Relaxed structures: amorphous SiO2/HfO2 with an oxide layer of 50% P and 50% Sr

Each slab has the added oxide between SiO2 below and HfO2 above. Learned potentials melted, quenched and relaxed it. DFT then relaxed only its middle, for up to 12 steps.

A slab (Hf24O110P4Si24Sr4), relaxed in r2SCAN:
166
Lattice="10.5 0 0 0 10.5 0 0 0 30" pbc="T T F"
O 5.545 3.432 5.45
O 0.218 3.483 5.445
O 7.656 1.917 5.519
O 2.867 2.865 5.483
O 0.972 0.906 5.582
O 0.403 8.743 5.639
O 8.999 10.304 5.638
O 10.279 6.094 5.756
O 8.203 4.44 5.854
Si 1.363 2.436 5.972
Si 7.058 3.302 6.067
Si 9.795 4.607 6.206
O 2.228 7.192 6.168
Si 0.024 10.211 6.16
Si 4.264 2.882 6.329
Si 7.805 0.562 6.383
Si 0.621 7.326 6.379
O 6.435 10.212 6.379
O 4.045 9.175 6.629
O 4.459 1.349 6.858
Si 3.308 7.849 7.177
Si 5.028 10.358 7.162
O 4.31 6.599 7.467
O 1.403 2.57 7.593
O 6.815 3.069 7.638
O 4.238 3.925 7.587
O 10.083 4.404 7.817
O 0.079 10.281 7.797
O 8.265 0.832 7.928
O 2.075 5.135 7.998
O 0.199 7.421 7.963
Si 3.682 5.298 8.22
Si 1.043 3.939 8.393
O 2.537 8.238 8.566
O 5.268 10.115 8.741
Si 9.358 0.05 8.85
Si 6.459 3.221 9.166
Si 1.138 7.767 9.24
O 8.664 9.136 9.266
O 6.508 4.801 9.514
O 5.063 2.543 9.655
O 3.926 5.601 9.797
O 1.199 3.582 9.939
O 9.863 0.88 10.143
O 7.588 2.503 10.071
O 1.242 6.47 10.223
O 7.798 6.848 10.349
O 0.66 8.898 10.314
Si 5.199 9.655 10.287
O 4.463 8.22 10.41
Si 7.981 8.446 10.559
Si 6.985 5.547 10.87
Si 4.336 6.694 10.943
O 6.672 9.336 10.885
O 4.512 0.39 11.11
Si 4.656 2.027 11.143
O 3.252 2.768 11.528
Si 1.722 3.355 11.453
O 5.692 6.156 11.641
Si 10.061 1.19 11.735
Si 7.499 2.77 11.67
O 7.7 4.41 11.816
Si 1.628 6.35 11.805
O 8.965 8.531 11.828
Si 0.05 8.81 11.838
O 3.171 6.737 12.047
O 0.717 2.263 12.073
O 5.946 2.4 12.116
O 1.48 4.785 12.219
O 8.642 1.801 12.283
O 0.12 10.318 12.452
O 0.756 7.521 12.578
O 9.218 2.664 14.933
O 3.956 5.046 14.884
O 3.187 2.56 15.025
O 8.44 5.152 15.056
P 8.411 3.727 15.636
P 3.156 3.988 15.604
O 6.928 3.375 15.888
O 1.679 4.335 15.883
Sr 0.794 1.939 16.023
Sr 6.018 5.768 16.018
O 6.474 8.4 16.012
O 1.228 9.794 16.004
Sr 5.23 1.683 16.269
Sr 10.48 6.026 16.266
O 3.428 0.011 17.024
O 3.907 3.796 17.002
O 9.152 3.915 17.033
O 8.676 7.684 17.032
P 7.515 8.73 17.024
P 2.267 9.464 17.017
O 2.757 7.992 17.081
O 8.003 10.203 17.088
O 6.976 8.485 18.503
O 1.729 9.709 18.496
O 10.084 1.986 18.712
O 2.261 2.143 18.743
O 7.532 2.158 18.744
O 2.281 5.537 18.736
O 4.833 5.707 18.705
O 4.812 1.975 18.782
O 7.511 5.551 18.757
O 10.062 5.722 18.791
Hf 8.738 0.468 18.971
Hf 3.447 3.849 19.025
Hf 8.696 3.846 19.043
Hf 3.487 7.225 18.965
O 4.411 9.095 19.033
O 9.662 9.098 19.035
Hf 3.429 0.447 19.2
Hf 8.677 7.247 19.205
O 7.196 0.172 20.253
Hf 0.873 2.127 20.314
Hf 6.15 2.072 20.298
Hf 0.903 5.623 20.299
Hf 6.119 5.567 20.316
O 1.948 7.521 20.25
Hf 5.958 9.008 20.342
Hf 0.71 9.185 20.342
O 1.988 0.359 20.649
O 7.239 3.829 20.567
O 1.994 3.864 20.555
O 4.719 3.845 20.679
O 9.974 3.848 20.688
O 7.236 7.336 20.655
O 4.746 0.38 20.819
O 9.925 0.437 20.769
O 4.674 7.254 20.766
O 9.999 7.314 20.823
O 0.608 2.096 22.442
O 5.857 2.096 22.44
O 0.61 5.597 22.443
O 5.86 5.598 22.442
O 0.609 9.096 22.442
O 5.859 9.096 22.443
O 3.33 2.094 22.636
O 8.581 2.094 22.636
O 3.33 5.593 22.637
O 8.581 5.593 22.637
O 3.331 9.092 22.637
O 8.581 9.093 22.637
Hf 4.444 0.343 22.925
Hf 9.694 0.344 22.924
Hf 4.444 3.843 22.925
Hf 9.696 3.843 22.925
Hf 4.446 7.343 22.927
Hf 9.695 7.344 22.926
Hf 1.859 2.092 24.026
Hf 7.108 2.092 24.026
Hf 1.859 5.592 24.028
Hf 7.109 5.592 24.027
Hf 1.859 9.09 24.027
Hf 7.109 9.091 24.026
O 0.563 0.345 24.399
O 3.004 0.342 24.448
O 5.812 0.347 24.398
O 8.254 0.341 24.448
O 0.562 3.846 24.4
O 5.813 3.846 24.397
O 8.255 3.842 24.45
O 0.562 7.347 24.402
O 3.003 7.339 24.45
O 5.812 7.346 24.401
O 8.253 7.341 24.449
O 3.005 3.842 24.451

A slab (Hf24O110P4Si24Sr4), relaxed in r2SCAN:
166
Lattice="10.5 0 0 0 10.5 0 0 0 30" pbc="T T F"
O 1.528 5.65 5.384
O 10.086 7.745 5.483
O 4.692 8.739 5.524
O 2.846 0.21 5.632
O 2.357 2.89 5.585
O 7.409 8.107 5.571
O 0.362 1.265 5.659
O 3.949 4.829 6.009
O 2.122 8.178 6.003
Si 1.901 1.433 6.147
Si 2.369 4.428 6.138
Si 0.961 7.053 6.065
O 8.904 10.155 6.053
Si 8.849 8.543 6.204
Si 3.306 9.261 6.231
O 8.444 2.309 6.284
O 6.804 4.389 6.297
Si 5.981 8.136 6.335
Si 9.491 1.085 6.504
Si 5.364 5.053 6.778
O 5.612 6.641 6.818
Si 8.04 3.655 7.108
O 9.398 4.539 7.36
O 1.598 4.3 7.594
O 0.579 6.617 7.582
O 6.166 9.104 7.643
O 1.927 1.31 7.78
O 8.875 8.168 7.778
O 3.611 9.394 7.831
O 9.86 1.13 8.092
Si 0.256 5.11 8.098
O 5.057 4.369 8.209
O 7.438 3.297 8.585
Si 4.966 9.235 8.722
Si 0.757 1.27 8.896
Si 6.069 3.76 9.304
Si 8.908 8.19 9.372
O 4.95 7.829 9.545
O 0.072 5.144 9.7
O 5.112 10.378 9.847
O 0.821 2.574 9.856
O 10.423 8.013 9.942
O 0.836 0.068 9.982
O 8.024 6.983 10.018
O 8.283 9.552 9.982
O 5.343 2.573 10.107
O 6.332 4.952 10.344
O 2.538 7.908 10.374
Si 4.049 7.695 10.878
Si 1.087 7.926 11.052
O 3 3.088 11.217
Si 0.035 5.287 11.311
Si 1.449 2.744 11.352
Si 4.521 2.65 11.512
O 4.232 6.231 11.528
Si 5.228 10.309 11.487
Si 0.486 0.092 11.59
Si 8.018 6.769 11.646
Si 8.204 9.72 11.615
Si 5.568 5.32 11.722
O 0.948 6.518 11.841
O 9.075 5.572 11.923
O 4.479 8.906 11.907
O 9.421 0.22 11.974
O 0.638 3.97 12.046
O 6.762 10.315 11.957
O 4.553 1.146 12.114
O 1.024 9.158 12.107
O 1.224 1.388 12.209
O 8.432 8.227 12.251
O 5.176 3.88 12.362
O 6.636 6.348 12.376
O 7.72 3.58 14.357
O 3.623 5.251 14.416
O 2.974 2.795 14.536
O 8.056 10.233 14.71
O 5.483 9.83 14.777
O 5.316 3.365 15.049
Sr 1.089 4.977 15.044
P 3.817 3.917 15.098
O 6.369 5.675 15.078
P 6.716 4.236 15.249
Sr 4.762 7.402 15.233
P 6.831 9.921 15.51
O 2.043 7.202 15.644
Sr 8.714 1.946 16.003
Sr 4.243 1.085 16.231
O 6.898 8.64 16.435
O 10.425 3.638 16.547
O 6.684 0.528 16.637
O 3.46 4.068 16.593
O 7.064 3.872 16.7
O 3.076 9.241 16.689
P 1.909 8.196 16.767
O 0.487 8.761 16.912
O 2.278 7.571 18.166
O 8.757 0.113 18.341
O 1.834 2.517 18.356
O 5.167 2.7 18.401
O 8.578 2.7 18.431
Hf 6.874 9.533 18.37
O 4.95 0.059 18.465
Hf 10.454 3.816 18.472
O 1.64 5.079 18.527
O 5.146 5.235 18.539
O 8.763 5.213 18.548
Hf 3.412 3.864 18.697
Hf 6.921 4.006 18.732
Hf 10.231 9.312 18.813
O 1.654 10.197 18.826
O 5.437 8.118 18.922
Hf 3.509 9.19 19.001
O 8.302 8.188 19.053
O 0.114 7.686 19.908
Hf 1.693 1.354 20.017
Hf 5.175 1.435 20.03
Hf 8.648 1.425 20.009
Hf 1.708 6.438 20.008
Hf 5.055 6.503 20.05
Hf 8.851 6.492 20.027
O 10.454 2.457 20.105
O 6.907 0.024 20.318
O 3.434 2.515 20.288
O 6.898 2.639 20.301
O 6.941 5.543 20.42
O 3.351 7.714 20.376
O 3.426 5.179 20.454
O 10.474 5.246 20.532
O 10.273 10.465 20.51
O 3.5 10.499 20.557
O 1.675 1.165 22.161
O 5.176 1.163 22.163
O 8.678 1.166 22.162
O 1.678 6.413 22.16
O 5.177 6.414 22.158
O 8.676 6.416 22.16
O 1.681 3.887 22.357
O 5.179 3.887 22.358
O 8.678 3.889 22.356
O 1.683 9.138 22.358
O 5.179 9.137 22.358
O 8.678 9.139 22.357
Hf 3.429 5.002 22.645
Hf 6.929 5.002 22.644
Hf 10.429 5.002 22.643
Hf 3.431 10.252 22.648
Hf 6.929 10.253 22.647
Hf 10.431 10.252 22.645
Hf 1.679 2.416 23.746
Hf 5.179 2.417 23.747
Hf 8.679 2.417 23.746
Hf 1.68 7.665 23.745
Hf 5.178 7.664 23.745
Hf 8.678 7.666 23.745
O 3.427 1.124 24.117
O 6.929 1.124 24.117
O 10.429 1.12 24.118
O 3.431 6.373 24.114
O 6.927 6.373 24.115
O 10.428 6.37 24.115
O 3.429 3.565 24.175
O 6.929 3.564 24.172
O 10.429 3.562 24.168
O 3.429 8.814 24.177
O 6.929 8.813 24.173
O 10.43 8.81 24.168

A slab (Hf24O110P4Si24Sr4), relaxed in r2SCAN:
166
Lattice="10.5 0 0 0 10.5 0 0 0 30" pbc="T T F"
O 2.196 9.582 5.366
O 3.457 1.497 5.505
O 4.907 9.695 5.524
O 3.56 4.339 5.748
O 2.229 6.995 5.651
O 10.252 8.343 5.881
Si 3.481 10.419 5.936
Si 1.383 8.343 6.085
O 7.583 8.795 6.136
Si 3.714 2.834 6.435
Si 2.72 5.62 6.415
O 10.402 2.577 6.646
Si 6.082 9.27 6.601
O 9.355 0.16 6.721
O 1.267 4.969 6.735
Si 9.071 9.065 6.792
O 5.261 2.635 6.955
O 6.335 0.138 7.416
Si 0.986 3.529 7.409
Si 9.438 1.567 7.502
O 2.467 2.821 7.532
O 5.471 8.047 7.465
O 3.37 10.364 7.576
O 7.912 2.169 7.654
O 3.667 6.087 7.661
O 1.453 8.596 7.691
Si 6.341 1.71 7.771
O 9.073 8.654 8.38
Si 4.519 7.212 8.473
Si 2.511 9.425 8.594
O 0.241 3.894 8.783
O 10.253 1.353 8.896
O 9.43 6.233 9.121
O 3.45 8.221 9.184
O 5.88 1.794 9.326
O 5.432 6.639 9.656
Si 9.172 7.717 9.684
O 1.757 10.235 9.726
Si 10.329 5.067 9.848
Si 0.569 0.738 10.111
O 7.726 7.815 10.407
O 1.005 5.856 10.643
O 10.339 8.012 10.747
Si 6.235 1.845 10.89
Si 6.304 7.245 10.882
O 1.299 1.893 10.991
O 9.959 0.041 11.057
O 7.813 1.546 11.096
O 9.479 4.347 11.088
O 5.97 3.345 11.408
O 5.633 8.512 11.64
O 5.375 0.704 11.711
O 6.484 6.002 11.871
Si 0.578 6.965 11.881
Si 8.915 0.819 12.011
O 3.402 9.536 12.434
Si 4.991 9.777 12.39
Si 6.223 4.525 12.51
Si 1.034 1.881 12.583
Si 9.184 4.861 12.608
O 9.537 6.478 12.591
O 9.892 1.963 12.774
O 1.007 8.368 12.823
O 1.536 5.981 12.977
O 7.767 4.272 13.131
O 1.815 3.162 13.212
O 8.292 10.483 13.192
O 1.462 0.499 13.284
Si 2.081 9.479 13.375
O 5.107 4.49 13.591
Si 1.27 4.621 13.739
O 10.159 4.364 13.852
O 5.523 9.747 13.958
Sr 9.157 8.534 14.097
Sr 8.538 1.923 14.94
O 2.38 9.213 14.927
O 1.991 4.66 15.202
Sr 4.241 3.303 15.259
O 4.074 0.828 15.376
P 5.34 10.425 15.372
O 6.556 0.747 15.683
O 9.724 10.365 15.688
O 6.37 4.061 16.235
O 4.935 9.325 16.377
P 2.192 5.137 16.701
Hf 2.798 10.072 16.687
O 1.772 1.278 16.863
O 3.696 5.209 16.86
O 1.554 6.516 16.855
O 9.056 8.36 17.009
P 9.911 9.643 17.007
O 8.507 3.152 17.195
O 0.898 9.208 17.21
P 7.282 4.06 17.399
O 1.517 4.059 17.526
Sr 4.978 7.144 17.921
O 7.556 5.447 18.032
O 9.598 0.161 18.18
O 3.081 8.684 18.391
O 3.66 0.639 18.517
Hf 1.788 2.191 18.56
O 6.642 3.308 18.69
Hf 1.414 7.434 18.695
O 6.922 8.267 18.828
O 6.761 0.717 18.851
O 3.559 3.182 18.897
O 10.412 5.923 19.006
Hf 8.508 1.823 19.055
O 10.35 2.719 19.075
Hf 8.62 7.252 19.108
Hf 5.09 1.816 19.294
O 10.242 8.392 19.254
O 2.6 6.157 19.573
O 5.215 5.688 19.928
O 1.517 0.619 19.995
Hf 10.23 4.41 20.249
Hf 3.346 9.769 20.209
Hf 3.484 4.626 20.322
Hf 6.742 9.662 20.278
Hf 6.805 4.685 20.382
Hf 10.386 9.989 20.377
O 8.687 0.57 20.574
O 8.429 5.817 20.554
O 4.977 0.543 20.737
O 8.454 3.246 20.652
O 1.595 3.66 20.731
O 4.988 8.568 20.707
O 5.194 3.258 20.845
O 8.439 8.516 20.822
O 1.673 8.606 20.755
O 3.312 4.471 22.434
O 6.814 4.472 22.433
O 10.312 4.472 22.433
O 3.309 9.719 22.415
O 6.811 9.72 22.417
O 10.312 9.72 22.415
O 3.316 1.946 22.623
O 6.815 1.948 22.625
O 10.314 1.949 22.624
O 3.314 7.194 22.618
O 6.813 7.194 22.617
O 10.312 7.194 22.616
Hf 1.565 3.063 22.92
Hf 5.065 3.063 22.92
Hf 8.564 3.064 22.919
Hf 1.563 8.311 22.9
Hf 5.064 8.311 22.899
Hf 8.564 8.309 22.9
Hf 3.314 0.472 24.003
Hf 6.815 0.474 24.004
Hf 10.314 0.474 24.003
Hf 3.313 5.731 24.014
Hf 6.813 5.73 24.014
Hf 10.313 5.73 24.013
O 1.565 1.624 24.439
O 5.066 1.623 24.442
O 8.565 1.623 24.441
O 1.561 4.438 24.388
O 5.063 4.439 24.388
O 8.562 4.438 24.389
O 1.562 6.88 24.433
O 5.063 6.881 24.435
O 8.563 6.88 24.435
O 1.565 9.685 24.368
O 5.062 9.685 24.367
O 8.566 9.683 24.368

A slab (Hf24O110P4Si24Sr4), relaxed in r2SCAN:
166
Lattice="10.5 0 0 0 10.5 0 0 0 30" pbc="T T F"
O 2.8 1.732 5.32
O 3.78 4.45 5.414
O 2.109 9.531 5.553
O 5.702 6.305 5.669
O 2.849 6.98 5.746
Si 3.501 2.99 6.103
Si 4.111 5.93 6.064
O 8.087 7.658 6.139
Si 2.239 0.499 6.251
Si 1.842 8.138 6.395
O 8.111 5.045 6.541
Si 7.133 6.383 6.541
O 0.204 7.961 6.451
O 4.866 2.257 6.593
O 0.777 1.049 6.678
O 9.102 10.183 6.656
Si 9.228 8.556 6.909
O 8.94 2.442 6.966
Si 9.775 1.052 7.265
O 2.535 3.349 7.367
O 3.264 0.193 7.532
Si 8.142 3.76 7.567
O 4.159 5.885 7.688
O 6.579 3.515 7.845
O 2.259 8.384 7.963
Si 5.511 2.351 8.067
O 6.653 6.576 8.083
O 4.837 8.443 8.097
Si 3.508 9.333 8.426
Si 5.133 6.892 8.532
O 8.918 8.432 8.499
O 6.283 1.079 8.713
O 9.939 0.973 8.885
Si 2.794 3.078 8.937
O 4.367 2.756 9.136
O 8.663 4.085 9.077
O 1.88 1.82 9.402
Si 0.412 1.558 10.003
Si 8.572 8.655 10.046
O 3.409 9.67 9.989
O 2.564 4.223 10.085
O 4.881 6.916 10.095
Si 6.736 0.607 10.197
O 8.029 10.175 10.171
Si 9.381 4.219 10.518
O 10.42 2.993 10.565
O 7.361 7.795 10.712
O 7.275 2.017 10.83
O 10.063 5.624 10.873
O 9.865 8.25 10.934
O 5.581 0.01 11.129
O 5.076 4.543 11.129
O 0.286 0.46 11.199
Si 3.46 4.396 11.432
Si 4.964 6.143 11.485
Si 4.022 10.044 11.46
O 8.325 3.952 11.782
O 3.324 0.96 11.921
Si 10.023 6.92 11.904
O 3.394 5.955 12.02
P 7.739 2.574 12.2
Si 7.256 7.685 12.362
O 5.949 6.722 12.583
O 3.934 8.994 12.628
Si 10.417 1.006 12.671
O 8.926 1.665 12.671
O 3.207 3.431 12.663
O 8.602 6.814 12.763
O 1.087 2.099 12.919
Si 2.713 1.948 13.019
O 0.634 7.132 12.995
O 6.687 2.572 13.224
O 7.281 8.989 13.245
O 0.056 0.088 13.993
Sr 2.751 7.304 14.05
Sr 6.074 0.436 14.326
O 2.911 1.501 14.551
Sr 9.374 8.437 14.708
O 0.223 3.119 15.103
Hf 1.035 1.353 15.334
O 8.048 10.394 15.636
O 1.14 8.086 15.938
O 5.576 2.14 16.174
O 7.93 3.006 16.368
O 3.254 5.474 16.401
O 5.863 6.274 16.416
O 3.534 8.344 16.607
O 1.839 10.335 16.707
Hf 9.79 3.663 16.767
O 7.629 7.978 16.803
P 2.037 8.816 16.917
P 6.638 2.608 17.102
O 0.206 1.806 17.154
O 0.709 5.119 17.174
O 8.325 5.652 17.196
P 7.131 6.582 17.236
Hf 7.925 9.946 17.444
Si 2.257 4.781 17.47
Hf 4.294 6.765 17.741
O 7.05 1.35 18.021
O 6.287 3.717 18.131
O 2.356 3.267 18.185
O 9.634 9.353 18.216
O 1.887 8.414 18.408
O 6.42 6.662 18.671
O 6.339 9.586 18.736
Hf 1.307 1.377 18.826
O 9.687 3.698 18.794
O 2.926 5.578 18.787
O 2.988 0.378 19.069
Sr 9.873 6.093 19.313
O 9.861 1.028 19.642
O 4.374 7.805 19.556
Hf 6.164 0.927 19.938
O 4.921 2.419 20.129
O 8.349 7.862 20.148
Hf 2.99 9.259 20.099
Hf 6.299 3.988 20.205
Hf 9.613 9.549 20.183
Hf 2.725 4.016 20.262
Hf 6.405 8.326 20.254
O 1.273 2.49 20.446
O 7.556 2.321 20.458
Hf 9.516 2.847 20.486
O 1.081 9.839 20.698
O 8.105 4.827 20.75
O 4.588 4.95 20.765
O 1.162 5.095 20.773
O 4.816 10.055 20.8
O 7.768 10.235 20.784
O 2.82 3.694 22.388
O 6.32 3.693 22.39
O 9.819 3.695 22.392
O 2.82 8.943 22.389
O 6.319 8.944 22.39
O 9.818 8.945 22.388
O 2.82 0.97 22.584
O 6.32 0.971 22.586
O 9.819 0.971 22.586
O 2.82 6.221 22.586
O 6.321 6.22 22.586
O 9.821 6.223 22.582
Hf 1.069 5.109 22.874
Hf 4.57 5.108 22.874
Hf 8.07 5.108 22.873
Hf 1.069 10.358 22.871
Hf 4.57 10.358 22.873
Hf 8.069 10.359 22.873
Hf 2.82 2.444 23.972
Hf 6.32 2.445 23.974
Hf 9.82 2.444 23.974
Hf 2.82 7.694 23.973
Hf 6.321 7.693 23.973
Hf 9.82 7.693 23.972
O 1.073 3.739 24.346
O 4.566 3.739 24.347
O 8.066 3.74 24.348
O 1.068 8.989 24.344
O 4.569 8.988 24.346
O 8.068 8.989 24.346
O 1.069 1.298 24.396
O 4.57 1.298 24.398
O 8.07 1.3 24.398
O 1.069 6.548 24.398
O 4.571 6.548 24.398
O 8.072 6.548 24.398

A slab (Hf24O110P4Si24Sr4), relaxed in r2SCAN:
166
Lattice="10.5 0 0 0 10.5 0 0 0 30" pbc="T T F"
O 2.996 5.014 5.24
O 5.366 3.873 5.641
O 5.246 6.572 5.58
Si 4.455 5.193 5.943
O 0.257 4.085 6.204
O 7.318 8.254 6.175
Si 1.819 4.564 6.307
O 7.016 1.911 6.379
O 10.146 8.079 6.529
Si 5.887 7.631 6.665
O 3.101 0.407 6.761
O 2.465 3.141 6.828
Si 5.922 2.995 6.901
O 4.772 8.794 6.918
O 1.563 6.036 6.971
Si 8.675 8.676 7.013
O 8.685 10.321 7.062
O 2.119 8.527 7.347
Si 8.118 1.306 7.413
Si 0.922 7.451 7.41
Si 3.167 1.871 7.509
O 9.255 2.443 7.524
Si 3.418 9.474 7.494
O 4.248 5.209 7.601
O 4.739 2.2 7.657
Si 10.026 3.853 7.658
O 6.521 4.073 7.992
O 6.17 6.789 8.039
O 9.201 5.213 8.058
O 8.483 7.932 8.438
Si 5.619 5.339 8.511
O 7.323 1.287 8.828
O 0.644 3.569 8.811
O 0.328 7.123 8.903
O 2.486 1.594 8.964
Si 9.276 6.598 8.957
O 3.622 9.763 9.097
Si 3.002 0.465 9.991
O 5.498 5.293 10.098
Si 7.748 1.207 10.366
Si 0.991 3.839 10.355
O 8.646 6.355 10.456
O 8.412 2.662 10.639
O 2.521 4.161 10.757
O 0.233 5.187 10.793
O 8.8 0.06 10.866
O 1.804 10.332 10.857
O 4.002 1.281 10.961
O 6.483 0.92 11.336
O 0.406 2.666 11.346
Si 5.704 4.993 11.69
Si 9.467 5.657 11.68
Si 5.237 1.789 11.841
O 5.764 3.319 11.831
Si 9.398 2.802 11.93
Si 2.859 4.551 12.318
O 4.266 5.312 12.395
Si 1.556 9.887 12.379
O 9.095 4.285 12.524
O 6.856 5.732 12.46
O 1.759 8.274 12.511
Si 8.979 10.48 12.506
O 9.992 6.764 12.794
O 8.87 1.629 12.946
O 0.049 10.168 12.871
O 2.881 3.091 13.019
O 1.834 5.622 12.981
O 2.54 0.284 13.305
Si 1.067 7.007 13.27
O 4.837 1.511 13.43
O 8.086 9.578 13.405
Si 3.213 1.693 13.773
Sr 7.6 7.34 14.21
O 0.483 2.229 14.488
Sr 6.95 2.853 14.511
O 1.196 7.413 14.849
O 2.823 1.917 15.333
P 1.425 2.763 15.541
O 1.789 4.207 15.476
O 7.562 5.113 15.498
Sr 10.067 0.202 15.556
O 9.407 7.918 15.717
O 5.265 4.231 15.786
O 7.825 0.845 15.874
P 0.315 7.673 16.185
P 6.385 5.029 16.45
Sr 3.203 5.517 16.73
O 0.834 8.989 16.82
P 6.77 0.67 16.945
O 5.933 1.966 16.898
O 0.875 2.301 16.902
O 5.755 6.388 16.861
O 5.99 9.862 16.918
O 0.632 6.423 16.998
O 6.865 4.46 17.856
O 7.337 0.649 18.422
O 9.966 0.761 18.737
O 1.951 4.402 18.674
O 1.96 0.732 18.798
O 9.944 4.277 18.846
O 4.597 4.385 18.792
O 4.607 7.832 18.827
O 7.118 7.844 18.846
Hf 5.755 2.668 18.92
O 1.93 7.745 18.862
O 9.902 7.829 18.928
O 4.79 0.844 18.992
Hf 0.777 2.53 18.969
Hf 5.902 6.199 19.033
Hf 0.675 6.073 19.13
Hf 0.794 9.508 19.086
Hf 5.89 9.485 19.09
O 7.426 2.671 20.046
Hf 8.644 0.804 20.235
Hf 3.288 0.797 20.342
Hf 3.253 4.331 20.349
O 7.436 5.854 20.299
Hf 8.53 7.832 20.315
Hf 8.692 4.271 20.362
Hf 3.271 7.793 20.376
O 2.155 2.585 20.485
O 7.405 9.674 20.495
O 2.123 6.024 20.645
O 2.152 9.54 20.623
O 9.94 2.493 20.754
O 4.697 2.653 20.751
O 9.918 6.048 20.803
O 4.705 6.085 20.761
O 4.675 9.522 20.789
O 9.941 9.614 20.753
O 8.791 0.825 22.447
O 8.792 4.302 22.448
O 8.805 7.813 22.443
O 3.54 0.824 22.457
O 3.541 4.303 22.456
O 3.554 7.813 22.453
O 0.832 7.811 22.644
O 6.08 7.812 22.64
O 0.821 0.815 22.653
O 6.069 0.815 22.652
O 0.822 4.308 22.654
O 6.07 4.308 22.652
Hf 4.953 2.562 22.943
Hf 10.205 2.561 22.937
Hf 4.965 6.061 22.934
Hf 10.218 6.059 22.93
Hf 4.965 9.562 22.936
Hf 10.217 9.562 22.928
Hf 2.295 0.812 24.044
Hf 7.548 0.814 24.035
Hf 2.297 4.308 24.043
Hf 7.548 4.308 24.036
Hf 2.303 7.81 24.037
Hf 7.555 7.811 24.028
O 3.591 2.564 24.425
O 8.842 2.563 24.416
O 3.599 6.06 24.407
O 8.849 6.06 24.398
O 3.599 9.564 24.408
O 8.85 9.564 24.397
O 1.147 2.561 24.466
O 6.4 2.563 24.465
O 1.158 6.064 24.461
O 6.41 6.066 24.457
O 1.157 9.558 24.459
O 6.411 9.559 24.458
